Relaxed structures from a DFT study of MoF5 adsorbed on Mo(110) precovered with 10.7 H per nm²

They can include metastable forms and reference structures, such as a clean host or a free molecule. Learned potentials proposed many of the starting structures, and made any amorphous part.

A slab (F5H12Mo65, net moment 0.5 μB), relaxed in rev-vdW-DF2 with the first 32 atoms held:
82
Lattice="10.9074 0 0 -3.6358 10.2836 0 0 0 25" pbc="T T F"
Mo 0 0 6
Mo 2.727 0 6
Mo 5.454 0 6
Mo 8.181 0 6
Mo -0.909 2.571 6
Mo 1.818 2.571 6
Mo 4.545 2.571 6
Mo 7.272 2.571 6
Mo -1.818 5.142 6
Mo 0.909 5.142 6
Mo 3.636 5.142 6
Mo 6.363 5.142 6
Mo -2.727 7.713 6
Mo 0 7.713 6
Mo 2.727 7.713 6
Mo 5.454 7.713 6
Mo 0.909 1.285 8.226
Mo 3.636 1.285 8.226
Mo 6.363 1.285 8.226
Mo 9.089 1.285 8.226
Mo 0 3.856 8.226
Mo 2.727 3.856 8.226
Mo 5.454 3.856 8.226
Mo 8.181 3.856 8.226
Mo -0.909 6.427 8.226
Mo 1.818 6.427 8.226
Mo 4.545 6.427 8.226
Mo 7.272 6.427 8.226
Mo -1.818 8.998 8.226
Mo 0.909 8.998 8.226
Mo 3.636 8.998 8.226
Mo 6.363 8.998 8.226
Mo 2.748 0.028 10.447
Mo 1.817 2.571 10.447
Mo 7.276 2.556 10.449
Mo 3.639 5.132 10.443
Mo 6.357 5.114 10.449
Mo -0.902 2.567 10.457
Mo 4.557 2.581 10.455
Mo 0.891 5.15 10.463
Mo 9.071 5.152 10.466
Mo -2.718 7.708 10.46
Mo -0.011 7.729 10.461
Mo 2.731 7.7 10.464
Mo 5.493 7.689 10.488
Mo -3.608 10.252 10.489
Mo 1.825 10.282 10.464
Mo 4.567 10.259 10.462
Mo 9.136 1.202 12.624
Mo 0.984 1.337 12.647
Mo 3.668 1.272 12.648
Mo 8.171 3.745 12.633
Mo 5.462 3.819 12.604
Mo -0.003 3.856 12.616
Mo 2.726 3.892 12.646
Mo 1.814 6.439 12.611
Mo 4.571 6.36 12.626
Mo 0.962 8.995 12.605
Mo 3.693 8.97 12.642
Mo 6.406 1.254 12.677
Mo 7.259 6.337 12.69
Mo -0.877 6.473 12.709
Mo -1.735 9.025 12.689
Mo 6.455 8.933 12.777
H -1.417 4.815 13.556
H 4.939 0.361 13.741
H 10.49 0.449 13.7
H 9.444 2.777 13.68
H 4.034 2.949 13.695
H 3.088 5.517 13.735
H 4.849 7.959 13.729
H 2.23 8.086 13.706
H 7.685 0.33 13.761
H 6.7 2.948 13.774
H 1.276 3.052 13.76
H 2.299 0.97 13.903
F 7.128 5.975 14.816
Mo -2.609 7.619 14.769
F -1.405 9.21 14.836
F -0.874 6.596 14.864
F 6.671 8.768 14.962
F -2.594 7.551 16.68

A slab (F5H12Mo65), relaxed in rev-vdW-DF2 with the first 32 atoms held:
82
Lattice="10.9074 0 0 -3.6358 10.2836 0 0 0 25" pbc="T T F"
Mo 0 0 6
Mo 2.727 0 6
Mo 5.454 0 6
Mo 8.181 0 6
Mo -0.909 2.571 6
Mo 1.818 2.571 6
Mo 4.545 2.571 6
Mo 7.272 2.571 6
Mo -1.818 5.142 6
Mo 0.909 5.142 6
Mo 3.636 5.142 6
Mo 6.363 5.142 6
Mo -2.727 7.713 6
Mo 0 7.713 6
Mo 2.727 7.713 6
Mo 5.454 7.713 6
Mo 0.909 1.285 8.226
Mo 3.636 1.285 8.226
Mo 6.363 1.285 8.226
Mo 9.089 1.285 8.226
Mo 0 3.856 8.226
Mo 2.727 3.856 8.226
Mo 5.454 3.856 8.226
Mo 8.181 3.856 8.226
Mo -0.909 6.427 8.226
Mo 1.818 6.427 8.226
Mo 4.545 6.427 8.226
Mo 7.272 6.427 8.226
Mo -1.818 8.998 8.226
Mo 0.909 8.998 8.226
Mo 3.636 8.998 8.226
Mo 6.363 8.998 8.226
Mo 5.485 0.018 10.43
Mo 1.824 2.56 10.447
Mo 4.545 2.569 10.443
Mo 7.284 2.583 10.447
Mo 6.364 5.128 10.442
Mo 9.089 5.128 10.444
Mo 8.196 -0.001 10.46
Mo -0.898 2.566 10.455
Mo 3.628 5.142 10.451
Mo 0.905 5.154 10.477
Mo -2.693 7.703 10.486
Mo 0 7.704 10.477
Mo 2.724 7.723 10.501
Mo 5.459 7.715 10.46
Mo -3.606 10.264 10.47
Mo -0.882 10.257 10.482
Mo 0.961 1.241 12.637
Mo 3.695 1.285 12.637
Mo 6.423 1.277 12.603
Mo -0.016 3.798 12.609
Mo 2.724 3.824 12.635
Mo 5.492 3.836 12.645
Mo 8.198 3.814 12.612
Mo 7.297 6.34 12.612
Mo 4.557 6.401 12.634
Mo 6.359 8.934 12.637
Mo 9.145 1.236 12.66
Mo -0.919 6.333 12.692
Mo 1.803 6.344 12.656
Mo 3.653 8.932 12.705
Mo 0.959 9 12.698
Mo -1.755 8.931 12.759
H 10.432 0.311 13.731
H 7.708 0.414 13.717
H 2.282 0.496 13.737
H 5.009 0.561 13.739
H 1.272 2.922 13.717
H 4.019 2.943 13.725
H 6.774 2.922 13.72
H 9.464 2.94 13.744
H 3.198 5.424 13.651
H 5.844 5.498 13.732
H 7.532 7.93 13.7
H 4.945 8.031 13.774
F 2.311 8.877 14.458
F -0.955 6.342 14.797
Mo 0.206 7.996 14.847
F 1.511 6.536 14.932
F -1.673 8.763 14.94
F 0.438 9.413 16.046

A slab (F5H12Mo65), relaxed in rev-vdW-DF2 with the first 32 atoms held:
82
Lattice="10.9074 0 0 -3.6358 10.2836 0 0 0 25" pbc="T T F"
Mo 0 0 6
Mo 2.727 0 6
Mo 5.454 0 6
Mo 8.181 0 6
Mo -0.909 2.571 6
Mo 1.818 2.571 6
Mo 4.545 2.571 6
Mo 7.272 2.571 6
Mo -1.818 5.142 6
Mo 0.909 5.142 6
Mo 3.636 5.142 6
Mo 6.363 5.142 6
Mo -2.727 7.713 6
Mo 0 7.713 6
Mo 2.727 7.713 6
Mo 5.454 7.713 6
Mo 0.909 1.285 8.226
Mo 3.636 1.285 8.226
Mo 6.363 1.285 8.226
Mo 9.089 1.285 8.226
Mo 0 3.856 8.226
Mo 2.727 3.856 8.226
Mo 5.454 3.856 8.226
Mo 8.181 3.856 8.226
Mo -0.909 6.427 8.226
Mo 1.818 6.427 8.226
Mo 4.545 6.427 8.226
Mo 7.272 6.427 8.226
Mo -1.818 8.998 8.226
Mo 0.909 8.998 8.226
Mo 3.636 8.998 8.226
Mo 6.363 8.998 8.226
Mo 5.466 0.001 10.439
Mo 7.281 2.574 10.447
Mo -1.807 5.139 10.445
Mo -2.721 7.71 10.447
Mo -3.629 10.273 10.447
Mo -0.893 2.559 10.457
Mo 1.825 2.563 10.484
Mo 4.534 2.574 10.463
Mo 0.942 5.112 10.494
Mo 6.359 5.142 10.467
Mo 3.624 5.157 10.516
Mo 0.026 7.706 10.454
Mo 2.739 7.706 10.462
Mo 5.465 7.698 10.46
Mo -0.896 10.278 10.46
Mo 4.552 10.277 10.455
Mo 0.983 1.226 12.643
Mo 3.706 1.239 12.596
Mo 9.121 1.25 12.643
Mo 6.394 1.276 12.644
Mo -0.014 3.814 12.638
Mo 5.479 3.822 12.6
Mo 8.242 3.819 12.647
Mo -0.875 6.388 12.613
Mo 7.35 6.415 12.641
Mo 0.956 8.982 12.635
Mo 3.671 9.015 12.566
Mo 4.595 6.44 12.703
Mo -1.78 8.96 12.656
Mo 6.435 8.995 12.657
Mo 1.864 6.465 12.77
Mo 2.833 3.917 12.863
H 6.01 5.424 13.594
H 2.278 0.32 13.713
H 4.984 0.38 13.736
H 7.677 0.373 13.721
H 6.758 2.942 13.71
H 0.355 5.461 13.7
H 8.603 5.503 13.735
H -0.516 8.026 13.732
H 4.989 8.198 13.665
H 10.373 0.358 13.759
H 9.428 2.878 13.777
H 7.674 8.091 13.775
F 1.142 2.821 14.118
F 3.673 3.632 14.884
Mo 2.802 5.485 14.898
F 1.864 7.293 14.869
F 4.502 6.379 15.085
F 1.373 4.779 15.868

A slab (F5H12Mo65), relaxed in rev-vdW-DF2 with the first 32 atoms held:
82
Lattice="10.9074 0 0 -3.6358 10.2836 0 0 0 25" pbc="T T F"
Mo 0 0 6
Mo 2.727 0 6
Mo 5.454 0 6
Mo 8.181 0 6
Mo -0.909 2.571 6
Mo 1.818 2.571 6
Mo 4.545 2.571 6
Mo 7.272 2.571 6
Mo -1.818 5.142 6
Mo 0.909 5.142 6
Mo 3.636 5.142 6
Mo 6.363 5.142 6
Mo -2.727 7.713 6
Mo 0 7.713 6
Mo 2.727 7.713 6
Mo 5.454 7.713 6
Mo 0.909 1.285 8.226
Mo 3.636 1.285 8.226
Mo 6.363 1.285 8.226
Mo 9.089 1.285 8.226
Mo 0 3.856 8.226
Mo 2.727 3.856 8.226
Mo 5.454 3.856 8.226
Mo 8.181 3.856 8.226
Mo -0.909 6.427 8.226
Mo 1.818 6.427 8.226
Mo 4.545 6.427 8.226
Mo 7.272 6.427 8.226
Mo -1.818 8.998 8.226
Mo 0.909 8.998 8.226
Mo 3.636 8.998 8.226
Mo 6.363 8.998 8.226
Mo 8.173 0.008 10.441
Mo 0.028 7.746 10.437
Mo 2.722 0.002 10.469
Mo 5.45 0.015 10.455
Mo 10.899 0.01 10.453
Mo 1.787 2.579 10.467
Mo 4.53 2.571 10.452
Mo 7.261 2.576 10.465
Mo 9.991 2.589 10.479
Mo 0.889 5.15 10.46
Mo 6.371 5.146 10.477
Mo 9.077 5.125 10.474
Mo 3.607 5.154 10.45
Mo 2.709 7.712 10.475
Mo 5.46 7.706 10.455
Mo 8.176 7.709 10.458
Mo 0.852 1.325 12.641
Mo 9.011 1.276 12.647
Mo 5.35 3.844 12.631
Mo 2.642 3.94 12.624
Mo -0.958 6.425 12.584
Mo 4.503 6.463 12.632
Mo -1.83 8.998 12.612
Mo 6.377 9.025 12.637
Mo 3.648 9.077 12.597
Mo 3.605 1.308 12.668
Mo 6.326 1.33 12.681
Mo 8.111 3.844 12.659
Mo 1.816 6.472 12.686
Mo 7.256 6.482 12.731
Mo 0.841 9.008 12.677
Mo 0.013 3.917 12.751
H 6.648 4.828 13.548
H -0.496 2.157 13.695
H 2.296 2.238 13.722
H 4.093 4.774 13.731
H 5.868 7.41 13.674
H 3.401 7.458 13.727
H -3.101 9.912 13.723
H -0.438 9.948 13.746
H 2.336 9.976 13.677
H 5.055 2.199 13.798
H 5.111 9.895 13.754
H 7.719 1.824 13.874
F 1.218 7.671 14.303
F 8.312 3.866 14.847
Mo -1.543 5.546 14.815
F -0.014 4.245 14.935
F 7.638 6.441 15.057
F -0.648 6.765 15.894

A slab (F5H12Mo65, net moment 0.6 μB), relaxed in rev-vdW-DF2 with the first 32 atoms held:
82
Lattice="10.9074 0 0 -3.6358 10.2836 0 0 0 25" pbc="T T F"
Mo 0 0 6
Mo 2.727 0 6
Mo 5.454 0 6
Mo 8.181 0 6
Mo -0.909 2.571 6
Mo 1.818 2.571 6
Mo 4.545 2.571 6
Mo 7.272 2.571 6
Mo -1.818 5.142 6
Mo 0.909 5.142 6
Mo 3.636 5.142 6
Mo 6.363 5.142 6
Mo -2.727 7.713 6
Mo 0 7.713 6
Mo 2.727 7.713 6
Mo 5.454 7.713 6
Mo 0.909 1.285 8.226
Mo 3.636 1.285 8.226
Mo 6.363 1.285 8.226
Mo 9.089 1.285 8.226
Mo 0 3.856 8.226
Mo 2.727 3.856 8.226
Mo 5.454 3.856 8.226
Mo 8.181 3.856 8.226
Mo -0.909 6.427 8.226
Mo 1.818 6.427 8.226
Mo 4.545 6.427 8.226
Mo 7.272 6.427 8.226
Mo -1.818 8.998 8.226
Mo 0.909 8.998 8.226
Mo 3.636 8.998 8.226
Mo 6.363 8.998 8.226
Mo 2.745 0.021 10.437
Mo 1.819 2.576 10.447
Mo 7.273 2.559 10.444
Mo 3.639 5.135 10.446
Mo 6.358 5.113 10.45
Mo 2.741 7.707 10.448
Mo -0.898 2.564 10.463
Mo 4.54 2.575 10.466
Mo 0.89 5.149 10.473
Mo 9.08 5.155 10.483
Mo -2.72 7.705 10.458
Mo -0.011 7.725 10.478
Mo 5.493 7.692 10.482
Mo -3.607 10.252 10.479
Mo 1.824 10.276 10.456
Mo 4.568 10.261 10.455
Mo 9.135 1.234 12.616
Mo 0.977 1.315 12.62
Mo 3.67 1.287 12.601
Mo 8.165 3.749 12.639
Mo 5.47 3.827 12.627
Mo 1.861 6.446 12.617
Mo 4.577 6.359 12.623
Mo 0.956 9.016 12.607
Mo 3.671 8.955 12.629
Mo 6.419 1.255 12.663
Mo 0.003 3.845 12.661
Mo 2.76 3.836 12.659
Mo 7.252 6.34 12.704
Mo -0.918 6.509 12.746
Mo 6.445 8.93 12.744
Mo -1.733 9.057 12.686
H -1.507 4.86 13.55
H 0.548 5.479 13.589
H 7.703 0.32 13.729
H 4.938 0.383 13.72
H 10.48 0.455 13.677
H 9.392 2.787 13.729
H 4.033 2.926 13.736
H 3.127 5.507 13.721
H 4.822 7.952 13.719
H 2.205 8.101 13.726
H 1.293 2.953 13.761
H 6.699 2.951 13.788
F 7.115 6.044 14.84
Mo -2.687 7.73 14.779
F -1.589 9.429 14.802
F -0.981 6.711 14.932
F 6.561 8.83 14.931
F -2.695 7.751 16.691
